Relaxed structures: P212121 Ag2GeO3(010) on P42/mnm TiO2(101)

1 cell of Ag2GeO3(010) on 2 of TiO2(101), with [100] along [010]; the film is strained by +4.1% and −1.4% in the plane and −2.2% along its normal. The learned potential PET-MAD placed the film on the substrate, for up to three pairs of terminations. DFT then relaxed up to 6 Å on each side of the interface, with the rest of the substrate held and the rest of the film rigid, and the same atoms of each slab alone.

The strained slab of P212121 Ag2GeO3(010) alone (28 Ag, 14 Ge and 42 O atoms), relaxed in r2SCAN+rVV10:
84
Lattice="4.5875 0 0 0 10.9163 0 0 0 35.84" pbc="T T F"
O 0.287 7.642 6.702
O 0.228 10.694 6.726
Ag 3.744 1.648 6.946
O 2.83 3.6 7.148
Ag 3.902 5.64 7.059
Ge 4.254 9.139 7.177
O 2.983 9.153 8.338
Ag 1.787 0.234 8.498
Ge 1.926 3.801 8.613
Ag 2.107 7.186 8.556
O 1.071 5.303 8.752
O 0.769 2.45 8.879
O 3.026 3.713 10.023
O 3.377 0.851 10.175
Ge 4.196 2.397 10.262
Ag 4.537 9.937 10.294
Ag 4.231 6.031 10.359
O 1.073 8.137 10.551
O 0.387 2.669 11.77
Ag 1.823 0.598 11.871
Ag 1.506 4.515 12.018
Ge 1.964 7.876 12.006
O 2.783 6.333 12.085
O 3.154 9.185 12.258
O 0.86 7.956 13.413
O 0.489 10.809 13.586
Ag 3.8 1.71 13.655
Ge 4.258 9.265 13.665
Ag 4.115 5.625 13.797
O 2.673 3.551 13.905
O 3.429 9.007 15.157
Ag 1.989 0.168 15.264
Ge 1.848 3.809 15.399
Ag 2.301 7.167 15.407
O 1.026 5.351 15.479
O 0.658 2.5 15.649
O 2.951 3.725 16.807
O 3.327 0.873 16.973
Ag 0.012 9.975 17.044
Ge 4.143 2.417 17.057
Ag 4.284 6.056 17.19
O 1.135 8.138 17.294
O 0.387 2.669 18.549
Ag 1.823 0.598 18.651
Ag 1.506 4.515 18.797
Ge 1.964 7.876 18.786
O 2.783 6.333 18.864
O 3.154 9.185 19.037
O 0.86 7.956 20.192
Ag 3.8 1.71 20.434
Ge 4.258 9.265 20.444
O 0.489 10.809 20.365
Ag 4.115 5.625 20.577
O 2.673 3.551 20.684
O 3.429 9.007 21.936
Ag 1.989 0.168 22.043
Ge 1.848 3.809 22.178
Ag 2.301 7.167 22.186
O 1.026 5.351 22.258
O 0.658 2.5 22.428
O 2.951 3.725 23.587
O 3.327 0.873 23.752
Ge 4.143 2.417 23.836
Ag 0.012 9.975 23.823
Ag 4.284 6.056 23.969
O 1.135 8.138 24.073
O 0.443 2.686 25.288
Ag 1.875 0.56 25.48
Ag 1.564 4.489 25.552
Ge 1.911 7.858 25.581
O 2.731 6.314 25.662
O 3.082 9.173 25.822
O 0.749 7.913 26.963
O 0.436 10.767 27.092
Ge 4.179 9.261 27.24
Ag 3.995 1.735 27.289
Ag 4.317 5.677 27.376
O 3.099 3.693 27.5
Ge 1.859 3.687 28.697
O 3.264 9.069 28.7
Ag 2.208 0.194 28.788
Ag 2.364 7.109 28.912
O 1.247 2.182 29.159
O 1.305 5.244 29.153

The interface (28 Ag, 14 Ge, 106 O and 32 Ti atoms), relaxed in r2SCAN+rVV10:
180
Lattice="4.5875 0 0 0 10.9163 0 0 0 57.6" pbc="T T F"
O 0.961 1.795 6.523
O 1.33 4.523 6.524
O 0.961 7.253 6.523
O 1.33 9.981 6.524
Ti 0.228 0.342 7.328
Ti 2.066 3.07 7.328
Ti 0.228 5.8 7.328
Ti 2.066 8.528 7.328
O 3.197 1.435 7.968
O 3.683 4.165 7.969
O 3.197 6.893 7.968
O 3.683 9.623 7.969
O 0.923 0.213 9.001
O 1.37 2.943 9.001
O 0.923 5.671 9.001
O 1.37 8.401 9.001
Ti 2.401 1.361 9.681
Ti 4.48 4.089 9.679
Ti 2.401 6.819 9.681
Ti 4.48 9.547 9.679
O 3.674 2.569 10.47
O 3.206 5.298 10.47
O 3.674 8.027 10.47
O 3.206 10.756 10.47
O 1.404 1.347 11.438
O 0.891 4.076 11.44
O 1.404 6.805 11.438
O 0.891 9.534 11.44
Ti 0 2.554 12.207
Ti 2.294 5.283 12.207
Ti 0 8.012 12.207
Ti 2.294 10.741 12.207
O 3.689 0.998 12.963
O 3.192 3.727 12.963
O 3.689 6.456 12.963
O 3.192 9.185 12.963
O 0.898 2.507 13.936
O 1.396 5.237 13.936
O 0.898 7.966 13.936
O 1.396 10.695 13.936
Ti 0 0.952 14.692
Ti 2.294 3.681 14.692
Ti 0 6.41 14.692
Ti 2.294 9.139 14.692
O 3.192 2.125 15.448
O 3.689 4.854 15.448
O 3.192 7.583 15.448
O 3.689 10.312 15.448
O 0.898 0.905 16.422
O 1.396 3.634 16.422
O 0.898 6.363 16.422
O 1.396 9.092 16.422
Ti 2.294 2.078 17.178
Ti 0 4.807 17.178
Ti 2.294 7.536 17.178
Ti 0 10.265 17.178
O 3.192 0.522 17.934
O 3.689 3.251 17.934
O 3.192 5.98 17.934
O 3.689 8.71 17.934
O 1.396 2.032 18.907
O 0.898 4.761 18.907
O 1.396 7.49 18.907
O 0.898 10.219 18.907
Ti 2.294 0.476 19.663
Ti 0 3.205 19.663
Ti 2.294 5.934 19.663
Ti 0 8.663 19.663
O 3.696 1.659 20.418
O 3.192 4.397 20.426
O 3.708 7.122 20.428
O 3.178 9.841 20.437
O 1.39 0.452 21.382
O 0.901 3.176 21.395
O 1.397 5.901 21.397
O 0.9 8.642 21.406
Ti 0.122 7.053 22.135
Ti 2.2 9.882 22.128
Ti 0.009 1.707 22.221
Ti 2.264 4.275 22.209
O 3.214 8.243 22.838
O 3.706 0.024 22.855
O 3.184 2.777 22.885
O 3.659 5.543 22.887
O 0.913 1.526 23.862
O 1.363 4.356 23.867
O 0.901 7.075 23.912
O 1.483 9.755 23.947
Ti 2.458 8.155 24.437
Ti 4.426 5.341 24.535
Ti 4.396 10.85 24.541
Ti 2.332 2.621 24.82
O 3.291 1.143 25.299
O 3.627 3.956 25.263
O 3.747 9.319 25.403
O 3.228 6.705 25.454
O 1.399 2.891 26.326
Ag 1.785 5.97 26.766
Ag 4.372 8.134 27.167
Ge 0.515 3.407 27.712
O 0.081 5.109 27.692
O 3.912 2.169 27.927
O 1.667 3.361 29.083
O 2.027 0.482 29.213
Ag 3.255 9.686 29.231
Ge 2.826 2.022 29.297
Ag 3.08 5.62 29.29
O 4.383 7.84 29.377
Ag 0.519 0.266 30.808
O 3.679 2.317 30.778
Ag 0.208 4.14 30.949
O 1.457 5.96 30.884
Ge 0.643 7.503 30.864
O 1.821 8.801 31.148
O 4.132 7.551 32.288
Ag 2.485 1.305 32.53
Ge 2.943 8.86 32.54
O 3.761 10.404 32.461
Ag 2.799 5.22 32.672
O 1.358 3.146 32.78
O 2.113 8.602 34.032
Ag 0.674 10.679 34.139
Ge 0.533 3.404 34.274
Ag 0.986 6.762 34.282
O 4.298 4.946 34.354
O 3.93 2.095 34.524
O 1.636 3.32 35.682
O 2.012 0.468 35.848
Ge 2.827 2.012 35.932
Ag 3.284 9.57 35.919
Ag 2.969 5.651 36.065
O 4.407 7.733 36.169
O 3.659 2.264 37.424
Ag 0.507 0.193 37.526
Ag 0.191 4.11 37.672
O 1.468 5.928 37.739
Ge 0.648 7.471 37.66
O 1.839 8.78 37.912
O 4.132 7.551 39.068
O 3.761 10.404 39.24
Ag 2.485 1.305 39.309
Ge 2.943 8.86 39.319
Ag 2.799 5.22 39.452
O 1.358 3.146 39.559
O 2.113 8.602 40.811
Ag 0.674 10.679 40.918
Ge 0.533 3.404 41.053
O 4.298 4.946 41.133
Ag 0.986 6.762 41.061
O 3.93 2.095 41.303
O 1.636 3.32 42.462
O 2.012 0.468 42.627
Ge 2.827 2.012 42.711
Ag 3.284 9.57 42.698
Ag 2.969 5.651 42.844
O 4.407 7.733 42.948
O 3.659 2.264 44.203
Ag 0.507 0.193 44.305
Ge 0.648 7.471 44.44
Ag 0.191 4.11 44.451
O 1.468 5.928 44.519
O 1.839 8.78 44.692
O 4.136 7.593 45.833
O 3.623 10.476 45.963
Ag 2.444 1.522 46.067
Ge 2.933 8.868 46.094
Ag 2.815 5.222 46.29
O 1.266 3.307 46.458
Ag 0.55 0.039 47.416
O 2.199 8.553 47.635
Ag 0.999 6.82 47.894
Ge 0.446 3.606 47.967
O 4.281 5.17 47.993
O 3.797 2.316 48.134
O 1.901 0.469 49.022
Ag 3.409 9.672 49.17
O 1.477 3.363 49.389
Ge 2.648 2.057 49.483
Ag 0.357 0.664 50.51
O 3.254 1.722 51.059

The strained slab of P212121 Ag2GeO3(010) alone (28 Ag, 14 Ge and 42 O atoms), relaxed in r2SCAN+rVV10:
84
Lattice="4.5875 0 0 0 10.9163 0 0 0 38.4" pbc="T T F"
O 0.977 3.67 6.64
Ag 2.659 4.768 7.178
Ge 0.373 3.37 8.222
O 3.789 2.064 8.316
Ag 1.124 6.684 8.514
O 4.223 4.956 8.671
O 1.52 3.122 9.572
O 2.005 0.268 9.713
Ge 2.758 1.833 9.74
Ag 3.305 9.53 9.821
O 4.513 7.793 10.058
Ag 2.864 5.41 10.254
O 3.585 2.132 11.242
Ag 0.536 0.212 11.407
Ag 0.171 3.923 11.622
Ge 0.66 7.487 11.6
O 1.369 5.884 11.72
O 1.861 8.767 11.856
O 4.151 7.569 12.998
Ag 2.503 1.323 13.24
O 3.78 10.421 13.171
Ge 2.962 8.878 13.25
Ag 2.818 5.237 13.383
O 1.377 3.163 13.49
O 2.132 8.62 14.742
Ag 0.693 10.697 14.849
Ge 0.551 3.421 14.985
Ag 1.005 6.779 14.992
O 4.317 4.964 15.064
O 3.949 2.113 15.234
O 1.655 3.338 16.393
O 2.031 0.485 16.558
Ge 2.846 2.03 16.642
Ag 3.303 9.588 16.629
Ag 2.988 5.669 16.775
O 4.426 7.751 16.879
O 3.678 2.281 18.134
Ag 0.526 0.21 18.236
Ag 0.21 4.127 18.382
O 1.486 5.946 18.45
Ge 0.667 7.488 18.371
O 1.858 8.797 18.623
O 4.151 7.569 19.778
Ag 2.503 1.323 20.019
Ge 2.962 8.878 20.029
O 3.78 10.421 19.95
Ag 2.818 5.237 20.162
O 1.377 3.163 20.27
O 2.132 8.62 21.521
Ag 0.693 10.697 21.629
Ge 0.551 3.421 21.764
O 4.317 4.964 21.843
Ag 1.005 6.779 21.772
O 3.949 2.113 22.014
O 1.655 3.338 23.172
O 2.031 0.485 23.337
Ge 2.846 2.03 23.421
Ag 3.303 9.588 23.409
Ag 2.988 5.669 23.554
O 4.426 7.751 23.658
O 3.678 2.281 24.913
Ag 0.526 0.21 25.015
Ge 0.667 7.488 25.15
Ag 0.21 4.127 25.161
O 1.486 5.946 25.229
O 1.858 8.797 25.402
O 4.155 7.61 26.543
O 3.642 10.493 26.673
Ag 2.463 1.54 26.777
Ge 2.952 8.885 26.804
Ag 2.834 5.239 27
O 1.285 3.325 27.168
Ag 0.569 0.057 28.126
O 2.218 8.57 28.345
Ag 1.018 6.837 28.604
Ge 0.465 3.624 28.677
O 4.3 5.188 28.703
O 3.816 2.333 28.845
O 1.919 0.487 29.732
Ag 3.428 9.69 29.881
O 1.496 3.38 30.099
Ge 2.667 2.075 30.193
Ag 0.376 0.682 31.221
O 3.273 1.74 31.769
